Relaxed structures: Zn7Al

In Zn7Al, one Zn atom in 21 (site 3 of 3) was replaced by Cd, In or Hg. All runs used one cell of 24 atoms, in which the atoms and the lattice relaxed.

Zn7Al (P-6m2), relaxed in r2SCAN (doubtful: the k-mesh, or the interpolation on it, may be too coarse):
{"group": "P-6m2", "cell": {"a": 5.256, "c": 4.896}, "sites": [["Al", "1d", "1/3", "2/3", 0.5], ["Zn", "1a", 0, 0, 0], ["Zn", "3j", 0.5007, 0.0013, 0], ["Zn", "3k", 0.3333, 0.1666, 0.5]]}

Zn7Al (P-6m2), relaxed in PBEsol:
{"group": "P-6m2", "cell": {"a": 5.25, "c": 4.846}, "sites": [["Al", "1d", "1/3", "2/3", 0.5], ["Zn", "1a", 0, 0, 0], ["Zn", "3j", 0.5008, 0.0016, 0], ["Zn", "3k", 0.3334, 0.1667, 0.5]]}

Cd substituting for Zn (site 3 of 3) in Zn7Al (P-6m2), 1 in 21, relaxed in r2SCAN (doubtful: the k-mesh, or the interpolation on it, may be too coarse):
24
Lattice="5.2153 0.0171 5.214 -2.5929 4.5251 5.214 -2.6105 -4.5216 5.2008" pbc="T T T"
Zn 0.021 0.001 0.146
Zn 1.26 0.732 2.904
Zn -1.296 -2.287 5.245
Zn -2.598 0.018 5.206
Zn -0.019 0.02 5.21
Zn -1.306 2.255 5.213
Zn 2.591 0 5.391
Zn 0.004 -1.443 7.515
Al -0.012 2.984 7.542
Zn 3.921 0.774 7.7
Cd 1.302 -3.757 7.81
Al -2.591 -1.509 7.81
Zn 1.314 0.778 7.827
Zn -2.602 3.012 7.806
Zn -1.295 0.756 7.933
Al 2.633 -1.451 8.091
Zn 2.642 2.99 8.125
Zn -1.289 2.295 10.242
Zn -2.61 0.013 10.266
Zn 0.018 -0.005 10.273
Zn -1.27 -2.242 10.375
Zn 1.278 2.299 10.424
Zn 1.297 -2.237 10.568
Zn 1.362 0.773 12.722

Cd substituting for Zn (site 3 of 3) in Zn7Al (P-6m2), 1 in 21, relaxed in PBEsol:
24
Lattice="5.2147 0.0226 5.1024 -2.5877 4.5274 5.1024 -2.6126 -4.5251 5.087" pbc="T T T"
Zn 0.018 0.005 0.149
Zn -0.006 -1.513 2.556
Zn 1.264 0.746 2.791
Zn -1.303 -2.281 5.099
Zn -0.016 0.02 5.097
Zn -1.302 2.264 5.114
Zn 2.597 0.009 5.235
Zn -0.005 -1.451 7.404
Al -0.006 2.988 7.483
Al -2.59 -1.51 7.641
Zn 1.317 0.778 7.638
Zn 3.923 0.781 7.6
Zn -1.293 0.756 7.697
Al 2.633 -1.449 7.814
Zn 2.648 2.994 7.893
Zn 0.014 -0.001 10.045
Zn -2.609 0.013 10.068
Zn -1.287 2.29 10.062
Zn -1.279 -2.24 10.183
Zn 2.613 0.034 10.183
Zn 1.288 2.301 10.2
Zn 1.296 -2.233 10.316
Zn 1.368 0.776 12.506
Cd -1.283 0.768 12.743

In substituting for Zn (site 3 of 3) in Zn7Al (P-6m2), 1 in 21, relaxed in r2SCAN (doubtful: the k-mesh, or the interpolation on it, may be too coarse):
24
Lattice="5.2303 -0.0487 4.9019 -2.6573 4.5052 4.9019 -2.755 -4.7718 5.107" pbc="T T T"
Zn 0.003 0.025 0.242
Zn -1.317 0.702 2.588
Zn 1.263 0.705 2.696
Zn -1.458 -2.458 4.973
Zn -0.096 -0.085 4.97
Zn -1.371 2.23 4.97
Zn 2.554 -0.061 5.068
Zn -0.101 -1.657 7.245
Zn -3.949 0.579 7.314
Al 2.602 -1.623 7.447
Zn -1.387 0.579 7.353
Zn 1.264 0.611 7.448
Zn -2.676 2.894 7.394
Al -0.072 2.853 7.395
Al -2.707 -1.758 7.524
Zn 2.633 2.872 7.528
Zn -0.141 -0.225 9.698
Zn -2.816 -0.204 9.785
Zn -1.449 2.113 9.774
Zn 2.492 -0.186 9.872
Zn 1.193 2.142 9.872
Zn -1.477 -2.491 10.075
Zn 1.122 -2.49 10.164
In -1.428 0.474 12.426

In substituting for Zn (site 3 of 3) in Zn7Al (P-6m2), 1 in 21, relaxed in PBEsol:
24
Lattice="5.2181 -0.065 4.825 -2.6653 4.4865 4.825 -2.768 -4.7944 5.0632" pbc="T T T"
Zn -0.009 0.019 0.211
Zn -1.319 0.689 2.546
Zn 1.26 0.695 2.598
Zn -1.469 -2.474 4.938
Zn -0.105 -0.105 4.904
Zn -1.384 2.206 4.884
Zn 2.538 -0.076 4.984
Zn -0.115 -1.687 7.211
Zn -3.958 0.55 7.261
Zn -1.4 0.55 7.262
Zn 1.252 0.582 7.343
Al -0.084 2.824 7.281
Zn -2.688 2.863 7.291
Al -2.727 -1.787 7.436
Al 2.587 -1.653 7.353
Zn 2.619 2.84 7.373
Zn -0.165 -0.25 9.598
Zn -1.474 2.078 9.65
Zn -2.843 -0.245 9.7
Zn 2.472 -0.218 9.75
Zn 1.171 2.106 9.729
Zn -1.504 -2.534 9.934
Zn 1.097 -2.524 9.997
In -1.45 0.423 12.261

Hg substituting for Zn (site 3 of 3) in Zn7Al (P-6m2), 1 in 21, relaxed in r2SCAN (doubtful: the k-mesh, or the interpolation on it, may be too coarse):
24
Lattice="5.1332 0.0111 5.5459 -2.557 4.451 5.5459 -2.5668 -4.4459 5.5345" pbc="T T T"
Zn 1.257 0.66 3.218
Zn -0.049 0.036 5.542
Zn 5.087 0.031 5.566
Zn -1.321 2.243 5.636
Zn -1.317 -2.227 5.764
Zn 2.493 0.02 5.806
Al 0.068 2.912 7.801
Zn 0.063 -1.408 7.866
Zn 3.885 0.715 7.99
Zn -2.514 2.948 8.202
Al -2.515 -1.505 8.309
Zn 1.329 0.725 8.428
Zn -1.228 0.74 8.641
Al 2.652 -1.493 8.829
Zn 2.63 2.897 8.812
Zn -2.62 0.036 10.827
Zn -1.321 2.293 10.824
Zn -1.291 -2.181 10.854
Zn 2.536 0.045 10.994
Zn -0.034 0.041 11.064
Zn 1.227 2.273 11.088
Zn 1.232 -2.173 11.338
Zn 1.389 0.747 13.364
Hg -1.248 0.739 13.855

Hg substituting for Zn (site 3 of 3) in Zn7Al (P-6m2), 1 in 21, relaxed in PBEsol (doubtful: it relaxed to a cell whose proportions differ from the given one's by over 8%):
24
Lattice="5.2114 0.0167 5.1398 -2.5912 4.5215 5.1398 -2.6056 -4.513 5.1246" pbc="T T T"
Zn 0.023 0.011 0.188
Zn 1.261 0.751 2.873
Zn -1.301 -2.275 5.129
Zn -0.023 0.024 5.135
Zn -1.306 2.263 5.176
Zn 2.59 0.001 5.324
Zn -0.01 -1.451 7.396
Al 0.009 2.994 7.499
Zn 3.919 0.77 7.632
Al -2.587 -1.504 7.697
Zn 1.316 0.767 7.704
Zn -2.588 3.015 7.706
Zn -1.288 0.759 7.777
Al 2.632 -1.471 7.91
Zn 2.649 2.977 8.019
Zn -2.615 0.023 10.102
Zn 0.012 -0.008 10.081
Zn -1.287 2.295 10.086
Zn 2.608 0.033 10.234
Zn -1.276 -2.232 10.265
Zn 1.278 2.299 10.275
Zn 1.288 -2.227 10.432
Zn 1.377 0.773 12.53
Hg -1.279 0.767 12.837
